Relaxed surfaces of CsKAs2Ca6Ge2 (P2/m)

Miller indices refer to the conventional cell with roughly a = 8.8 Å, b = 5.1 Å, c = 18.5 Å, beta = 98.7°. A slab's termination, or an adsorbate's site, needn't be the most stable one. Unless it was free, the lattice is the bulk crystal's, which may come from another functional.

A (001) slab (4 As, 12 Ca, 2 Cs, 4 Ge and 2 K atoms), relaxed in r2SCAN:
24
Lattice="5.0732 0 0 0 8.7803 0 0 0 32.5311" pbc="T T F"
Cs 0 4.32 8.142
K 2.537 8.699 8.69
As 0 1.38 10.215
As 2.537 5.783 10.23
Ca 2.537 2.873 11.045
Ca 0 7.213 11.063
Ca 0 1.379 13.175
Ca 2.537 5.783 13.195
Ge 2.537 2.848 14.184
Ge 0 7.24 14.199
Ca 0 4.309 15.233
Ca 2.537 8.705 15.24
Ca 2.537 2.847 17.291
Ca 0 7.243 17.298
Ge 0 4.312 18.332
Ge 2.537 8.704 18.347
Ca 2.537 5.769 19.336
Ca 0 1.392 19.356
Ca 0 4.339 21.468
Ca 2.537 8.678 21.486
As 0 1.392 22.316
As 2.537 5.769 22.301
K 2.537 2.853 23.841
Cs 0 7.232 24.389

A (111) slab (12 As, 36 Ca, 6 Cs, 12 Ge and 6 K atoms), relaxed in r2SCAN:
72
Lattice="10.1405 0 0 0.1384 19.1979 0 0 0 27.1408" pbc="T T F"
Cs 1.35 18.742 7.27
K 6.427 18.255 7.483
Ca 1.342 10.321 8.434
Ca 6.41 10.319 8.424
Ca 8.958 14.499 8.399
Ca 3.88 14.524 8.45
Ca 8.943 5.959 8.627
Ca 3.867 5.895 8.717
As 8.951 17.267 9.181
As 3.901 17.293 9.275
Ge 3.87 8.867 9.442
Ge 8.947 8.892 9.438
Ge 6.416 13.172 9.441
As 1.302 4.691 9.477
As 6.435 4.726 9.47
Ge 1.346 13.183 9.45
Cs 3.901 2.052 10.021
K 8.906 2.522 10.161
Ca 1.323 7.475 10.525
Ca 6.42 7.497 10.518
Ca 3.876 11.724 10.523
Ca 8.95 11.74 10.525
Ca 6.445 16.121 10.481
Ca 1.33 16.169 10.456
Ca 1.336 4.362 12.483
Ca 6.392 4.41 12.462
K 3.928 17.97 12.525
Cs 8.896 18.448 12.525
Ca 3.871 8.857 12.568
Ca 8.942 8.867 12.576
Ca 1.348 13.272 12.568
Ca 6.406 13.252 12.567
As 1.363 16.074 13.543
As 6.4 16.051 13.53
As 3.879 3.147 13.611
As 8.916 3.124 13.598
Ge 1.332 7.383 13.56
Ge 6.406 7.4 13.561
Ge 3.873 11.798 13.58
Ge 8.947 11.815 13.58
Cs 1.383 0.75 14.616
K 6.351 1.228 14.616
Ca 3.873 5.945 14.573
Ca 8.931 5.926 14.572
Ca 1.337 10.331 14.564
Ca 6.408 10.341 14.573
Ca 3.887 14.788 14.679
Ca 8.943 14.836 14.657
Ca 1.329 7.458 16.616
Ca 6.403 7.474 16.618
Ca 3.859 11.701 16.623
Ca 8.956 11.723 16.616
Ca 8.949 3.029 16.685
Ca 3.834 3.077 16.66
K 1.373 16.676 16.98
Cs 6.378 17.145 17.119
Ge 3.863 6.026 17.7
Ge 8.933 6.015 17.691
Ge 1.332 10.306 17.703
Ge 6.409 10.331 17.698
As 3.844 14.471 17.671
As 8.977 14.507 17.664
As 6.378 1.905 17.866
As 1.328 1.931 17.96
Ca 6.412 13.303 18.423
Ca 1.336 13.239 18.514
Ca 1.321 4.699 18.742
Ca 6.399 4.674 18.691
Ca 3.869 8.879 18.716
Ca 8.937 8.877 18.707
K 3.852 0.942 19.658
Cs 8.929 0.456 19.871

A (10-1) slab (8 As, 24 Ca, 4 Cs, 8 Ge and 4 K atoms), relaxed in r2SCAN:
48
Lattice="5.0732 0 0 0 19.2683 0 0 0 31.2141" pbc="T T F"
K 2.537 14.654 7.261
Ca 2.537 6.949 8.413
Ca 0 11.08 8.366
Ca 0 2.615 8.661
As 0 13.873 9.095
As 2.537 1.404 9.437
Ge 2.537 9.798 9.413
Ge 0 5.54 9.451
Cs 0 18.019 9.791
Ca 2.537 12.754 10.399
Ca 2.537 4.15 10.532
Ca 0 8.359 10.522
Ca 2.537 1.009 12.408
Ca 2.537 9.873 12.53
Cs 0 15.08 12.503
Ca 0 5.5 12.599
As 2.537 12.689 13.427
Ge 2.537 4.021 13.565
Ge 0 8.464 13.585
As 0 18.992 13.567
Ca 0 2.526 14.551
Ca 2.537 6.993 14.601
Ca 0 11.461 14.551
K 2.537 17.086 14.556
Ca 2.537 4.061 16.613
Ca 0 8.528 16.663
K 2.537 13.237 16.658
Ca 0 18.861 16.663
Ge 0 2.59 17.629
Ge 2.537 7.033 17.649
As 0 11.33 17.647
As 2.537 17.633 17.787
Ca 0 5.554 18.615
Ca 2.537 1.18 18.684
Cs 0 15.242 18.711
Ca 2.537 10.045 18.806
Ca 0 2.695 20.692
Ca 2.537 6.903 20.682
Ca 2.537 17.568 20.815
Cs 0 12.304 21.423
Ge 2.537 1.256 21.801
Ge 0 5.514 21.763
As 2.537 9.65 21.777
As 0 16.449 22.119
Ca 0 8.439 22.553
Ca 2.537 4.105 22.801
Ca 0 19.242 22.848
K 2.537 15.668 23.954

A (110) slab (12 As, 36 Ca, 6 Cs, 12 Ge and 6 K atoms), relaxed in r2SCAN with the first 36 atoms held:
72
Lattice="10.1405 0 0 -2.3997 18.3598 0 0 0 31.2671" pbc="T T F"
K -1.162 16.501 12.585
Cs 3.815 17.014 12.57
As 1.345 2.844 13.003
As 6.387 2.798 12.984
Ca 1.335 5.791 13.221
Ca 6.4 5.759 13.216
Ca 1.329 11.905 13.681
Ca 6.405 11.937 13.686
As 1.32 14.853 13.898
As 6.418 14.899 13.918
Cs 8.99 0.683 14.332
K 3.827 1.195 14.317
Ca 3.87 7.715 14.835
Ca 8.933 7.709 14.831
Ge -1.206 10.794 15.065
Ge 3.869 10.818 15.07
Ca -1.185 13.906 15.313
Ca 3.851 13.952 15.297
Ca 6.416 3.412 15.985
Ca 1.312 3.459 15.969
Ge 6.398 6.547 16.212
Ge 1.333 6.571 16.217
Ca 6.397 9.649 16.447
Ca 1.335 9.656 16.451
K 6.44 16.169 16.965
Cs 1.277 16.682 16.95
As 3.849 2.466 17.364
As 8.947 2.512 17.383
Ca 3.862 5.428 17.596
Ca 8.938 5.459 17.601
Ca -1.209 11.574 18.061
Ca 3.867 11.605 18.066
As -1.218 14.521 18.279
As 3.88 14.567 18.298
Cs 6.452 0.351 18.712
K 1.289 0.864 18.697
K 1.307 14.228 7.306
Cs 6.399 15.948 7.284
Cs 1.24 17.779 9.222
Ca 3.917 12.036 9.404
Ca -1.269 12.064 9.449
As 3.769 14.944 9.432
As -1.132 14.967 9.504
Ca 1.329 7.978 10.438
Ca 6.399 8.005 10.468
Ge 1.327 11.015 10.65
Ge 6.393 11.04 10.737
Ca 6.361 14.242 10.942
Ca 1.354 14.1 10.998
Ca 3.866 3.859 11.826
Ge 8.934 6.842 11.789
Ge 3.867 6.87 11.79
Ca 8.937 3.794 11.862
Ca -1.2 9.894 12.14
Ca 3.858 9.914 12.141
Ca 1.335 7.467 19.184
Ca 6.395 7.453 19.183
Ge 6.395 10.533 19.431
Ge 1.334 10.552 19.43
Ca 1.329 13.586 19.436
Ca 6.403 13.545 19.501
Ca 8.914 3.259 20.287
Ca 3.884 3.098 20.466
Ge 3.866 6.396 20.54
Ge 8.935 6.444 20.533
Ca -1.206 9.4 20.816
Ca 3.866 9.377 20.812
As 1.255 2.524 21.559
As 6.478 2.528 21.622
Ca 1.331 5.307 21.896
Ca 6.4 5.322 21.923
K 8.962 1.491 23.436

A (10-2) slab (8 As, 24 Ca, 4 Cs, 8 Ge and 4 K atoms), relaxed in r2SCAN with the first 24 atoms held:
48
Lattice="5.0732 0 0 0 23.5346 0 0 0 32.086" pbc="T T F"
As 2.537 13.683 13.008
Ca 2.537 4.535 13.119
Cs 0 16.172 13.197
Ge 0 2.808 13.607
Ca 0 12.135 13.592
Ca 2.537 1.108 14.114
Ca 0 8.661 14.572
Ca 2.537 21.13 15.02
Ge 2.537 6.955 15.075
Ca 0 5.217 15.55
As 0 19.535 15.659
K 2.537 17.433 15.878
K 2.537 13.083 16.208
As 0 10.982 16.427
Ca 0 1.765 16.536
Ge 2.537 0.028 17.011
Ca 2.537 9.387 17.066
Ca 0 21.856 17.514
Ca 2.537 5.874 17.972
Ge 0 4.174 18.479
Ca 0 18.381 18.494
Cs 0 14.345 18.889
Ca 2.537 2.447 18.967
As 2.537 16.833 19.078
Ca 2.537 3.219 8.466
As 0 1.768 8.873
K 2.537 23.106 8.856
Ca 0 7.385 9.72
Ge 2.537 5.681 10.209
Ca 0 4.013 10.774
Ca 2.537 11.421 11.185
Ca 0 0.468 11.605
Ge 0 9.731 11.634
Cs 0 19.988 11.953
Ca 2.537 8.013 12.162
As 2.537 22.421 12.189
As 2.537 8.095 19.897
Ca 2.537 22.504 19.924
Cs 0 10.528 20.133
Ca 0 6.514 20.481
Ge 0 20.786 20.452
Ca 2.537 19.096 20.901
Ca 0 2.97 21.312
Ge 2.537 1.301 21.877
Ca 0 23.132 22.366
As 0 5.214 23.213
K 2.537 7.411 23.23
Ca 2.537 3.763 23.62
